Relaxed structures: Fm-3m Ag(111) on R-3m KPrO2(10-14)

15 cells of Ag(111) on 4 of KPrO2(10-14), with [13-4] along [4-40-1]; the film is strained by +1.1% and +0.0% in the plane and −0.2% along its normal. The learned potential PET-MAD placed the film on the substrate, for up to three pairs of terminations. DFT then relaxed up to 6 Å on each side of the interface, with the rest of the substrate held and the rest of the film rigid, and the same atoms of each slab alone.

The interface (Ag75K28O56Pr28), relaxed in r2SCAN+rVV10:
187
Lattice="7.2941 7.5 0 -7.2941 7.5 0 0 0 43.2" pbc="T T F"
K -3.642 4.317 7.356
K 0.005 4.317 7.356
K 3.652 4.317 7.356
K 0.005 11.817 7.356
Pr -0.003 0.464 7.534
O -5.473 6.493 7.467
O -1.826 6.493 7.467
O 1.821 6.493 7.467
O 5.468 6.493 7.467
Pr -3.65 7.964 7.534
Pr -0.003 7.964 7.534
Pr 3.644 7.964 7.534
O -1.825 2.133 7.722
O 1.822 2.133 7.722
O -1.825 9.633 7.722
O 1.822 9.633 7.722
O 0.001 0.746 9.884
O -3.646 8.246 9.884
O 0.001 8.246 9.884
O 3.648 8.246 9.884
Pr -1.827 2.377 10.091
Pr 1.82 2.377 10.091
K -5.468 6.087 10.147
K -1.821 6.087 10.147
K 1.826 6.088 10.147
K 5.473 6.088 10.147
Pr -1.827 9.877 10.091
Pr 1.82 9.877 10.091
O -3.647 3.954 10.334
O 0 3.954 10.334
O 3.647 3.954 10.334
O 0 11.454 10.334
O -1.823 2.56 12.586
O 1.823 2.56 12.586
O -1.824 10.06 12.586
O 1.823 10.06 12.586
K 0 0.406 12.775
Pr -3.647 4.156 12.775
Pr 0 4.156 12.775
Pr 3.647 4.156 12.775
K -3.647 7.906 12.775
K 0 7.906 12.775
K 3.647 7.906 12.775
Pr 0 11.656 12.775
O -5.471 5.753 12.964
O -1.824 5.753 12.964
O 1.823 5.753 12.964
O 5.471 5.753 12.964
O -3.647 4.333 15.2
O 0 4.333 15.2
O 3.647 4.333 15.2
O 0 11.833 15.2
K -1.824 2.18 15.389
K 1.823 2.18 15.389
Pr -5.471 5.93 15.389
Pr -1.824 5.93 15.389
Pr 1.823 5.93 15.389
Pr 5.471 5.93 15.389
K -1.824 9.68 15.389
K 1.823 9.68 15.389
O 0 0.026 15.578
O -3.647 7.526 15.578
O 0 7.526 15.578
O 3.647 7.526 15.578
O -5.471 6.107 17.813
O -1.824 6.107 17.813
O 1.823 6.107 17.813
O 5.471 6.107 17.813
Pr 0 0.203 18.002
K -3.647 3.953 18.002
K 0 3.953 18.002
K 3.647 3.953 18.002
Pr -3.647 7.703 18.002
Pr 0 7.703 18.002
Pr 3.647 7.703 18.002
K 0 11.453 18.002
O -5.471 9.299 18.191
O -1.824 9.299 18.191
O 1.823 9.299 18.191
O 5.471 9.3 18.191
O 0.005 0.378 20.442
O -3.652 7.88 20.44
O -0.003 7.885 20.431
O 3.652 7.882 20.432
Pr -1.821 1.96 20.644
Pr 1.824 1.966 20.646
K 1.824 5.73 20.617
Pr -1.825 9.459 20.644
Pr 1.825 9.451 20.643
K -5.469 5.737 20.676
K -1.825 5.738 20.666
K 5.473 5.741 20.675
O -0.008 3.595 20.873
O -3.635 11.098 20.879
O 0.003 11.107 20.907
O 3.643 11.103 20.9
O -1.814 2.139 22.991
O 1.824 2.157 23.007
O -1.832 9.637 22.989
O 1.824 9.614 22.986
Pr 0.012 3.773 23.229
Pr 3.63 3.761 23.235
O 1.83 5.279 23.255
K -3.625 7.481 23.319
K 0.021 7.453 23.324
K 3.622 7.459 23.329
Pr -0.003 11.189 23.259
Pr 3.66 11.201 23.255
K -0.01 14.988 23.319
O -1.867 5.27 23.482
O -1.776 12.765 23.561
O 1.819 12.752 23.575
Ag 1.782 12.902 25.911
Ag -1.259 12.901 25.98
Ag -2.5 5.397 26.053
Ag -1.145 2.867 26.305
Ag 1.771 2.864 26.254
Ag 0.349 5.397 26.316
Ag 3.18 5.396 26.304
Ag -2.607 10.368 26.32
Ag 0.314 0.402 26.403
Ag -4.066 7.902 26.401
Ag -1.146 7.923 26.378
Ag 1.771 7.928 26.364
Ag 4.688 7.923 26.383
Ag 0.313 10.402 26.397
Ag 3.228 10.398 26.389
Ag -4.077 6.151 28.517
Ag 0.319 13.643 28.503
Ag -2.584 3.742 28.601
Ag 0.322 3.713 28.611
Ag 3.218 3.715 28.611
Ag -1.173 6.2 28.596
Ag 1.773 6.221 28.64
Ag 4.72 6.194 28.582
Ag -1.168 11.244 28.601
Ag 1.773 11.241 28.623
Ag -1.143 1.216 28.666
Ag -5.524 8.707 28.664
Ag -2.608 8.718 28.667
Ag 0.31 8.724 28.668
Ag 3.233 8.723 28.668
Ag 0.313 2.059 30.932
Ag -4.064 4.559 30.932
Ag -1.146 4.559 30.932
Ag 1.772 4.559 30.932
Ag -5.522 7.059 30.932
Ag -2.605 7.059 30.932
Ag 0.313 7.059 30.932
Ag 3.23 7.059 30.932
Ag 6.148 7.059 30.932
Ag -4.064 9.559 30.932
Ag -1.146 9.559 30.932
Ag 1.772 9.559 30.932
Ag 4.689 9.559 30.932
Ag -2.605 12.059 30.932
Ag 0.313 12.059 30.932
Ag 0.313 0.385 33.274
Ag -1.146 2.885 33.274
Ag 1.772 2.885 33.274
Ag -2.604 5.385 33.274
Ag 0.313 5.385 33.274
Ag 3.231 5.385 33.274
Ag -4.063 7.885 33.274
Ag -1.146 7.885 33.274
Ag 1.772 7.885 33.274
Ag 4.69 7.885 33.274
Ag -2.604 10.385 33.274
Ag 0.313 10.385 33.274
Ag 3.231 10.385 33.274
Ag -1.146 12.885 33.274
Ag 1.772 12.885 33.274
Ag -1.147 1.218 35.624
Ag -2.605 3.718 35.624
Ag 0.312 3.718 35.624
Ag 3.23 3.718 35.624
Ag -4.064 6.218 35.624
Ag -1.147 6.218 35.624
Ag 1.771 6.218 35.624
Ag 4.689 6.218 35.624
Ag -5.523 8.718 35.624
Ag -2.605 8.718 35.624
Ag 0.312 8.718 35.624
Ag 3.23 8.718 35.624
Ag -1.147 11.218 35.624
Ag 1.771 11.218 35.624
Ag 0.312 13.718 35.624

The strained slab of Fm-3m Ag(111) alone (Ag75), relaxed in r2SCAN+rVV10:
75
Lattice="7.2941 7.5 0 -7.2941 7.5 0 0 0 22.4" pbc="T T F"
Ag 0.313 0.399 6.561
Ag -1.145 2.899 6.56
Ag 1.772 2.898 6.56
Ag -2.604 5.399 6.561
Ag 0.314 5.399 6.561
Ag 3.231 5.399 6.56
Ag -4.062 7.899 6.561
Ag -1.145 7.899 6.561
Ag 1.773 7.9 6.561
Ag 4.689 7.899 6.561
Ag -2.604 10.399 6.561
Ag 0.314 10.399 6.56
Ag 3.231 10.4 6.56
Ag -1.146 12.899 6.56
Ag 1.772 12.899 6.561
Ag -1.145 1.222 8.885
Ag -2.604 3.722 8.885
Ag 0.313 3.722 8.885
Ag 3.231 3.722 8.885
Ag -4.063 6.222 8.885
Ag -1.145 6.222 8.885
Ag 1.773 6.222 8.885
Ag 4.69 6.222 8.885
Ag -5.522 8.722 8.885
Ag -2.604 8.722 8.886
Ag 0.314 8.722 8.885
Ag 3.232 8.722 8.886
Ag -1.145 11.222 8.885
Ag 1.773 11.222 8.885
Ag 0.313 13.722 8.885
Ag 0.313 2.052 11.198
Ag -4.064 4.552 11.198
Ag -1.146 4.552 11.198
Ag 1.772 4.552 11.198
Ag -5.522 7.052 11.198
Ag -2.605 7.052 11.198
Ag 0.313 7.052 11.198
Ag 3.231 7.052 11.198
Ag 6.148 7.052 11.198
Ag -4.064 9.552 11.198
Ag -1.146 9.552 11.198
Ag 1.772 9.552 11.198
Ag 4.689 9.552 11.198
Ag -2.605 12.052 11.198
Ag 0.313 12.052 11.198
Ag 0.313 0.378 13.54
Ag -1.145 2.878 13.54
Ag 1.772 2.878 13.54
Ag -2.604 5.378 13.54
Ag 0.313 5.378 13.54
Ag 3.231 5.378 13.54
Ag -4.063 7.878 13.54
Ag -1.145 7.878 13.54
Ag 1.772 7.878 13.54
Ag 4.69 7.878 13.54
Ag -2.604 10.378 13.54
Ag 0.313 10.378 13.54
Ag 3.231 10.378 13.54
Ag -1.145 12.878 13.54
Ag 1.772 12.878 13.54
Ag -1.146 1.211 15.891
Ag -2.605 3.711 15.891
Ag 0.313 3.711 15.891
Ag 3.23 3.711 15.891
Ag -4.064 6.211 15.891
Ag -1.146 6.211 15.891
Ag 1.771 6.211 15.891
Ag 4.689 6.211 15.891
Ag -5.523 8.711 15.891
Ag -2.605 8.711 15.891
Ag 0.313 8.711 15.891
Ag 3.23 8.711 15.891
Ag -1.146 11.211 15.891
Ag 1.771 11.211 15.891
Ag 0.313 13.711 15.891
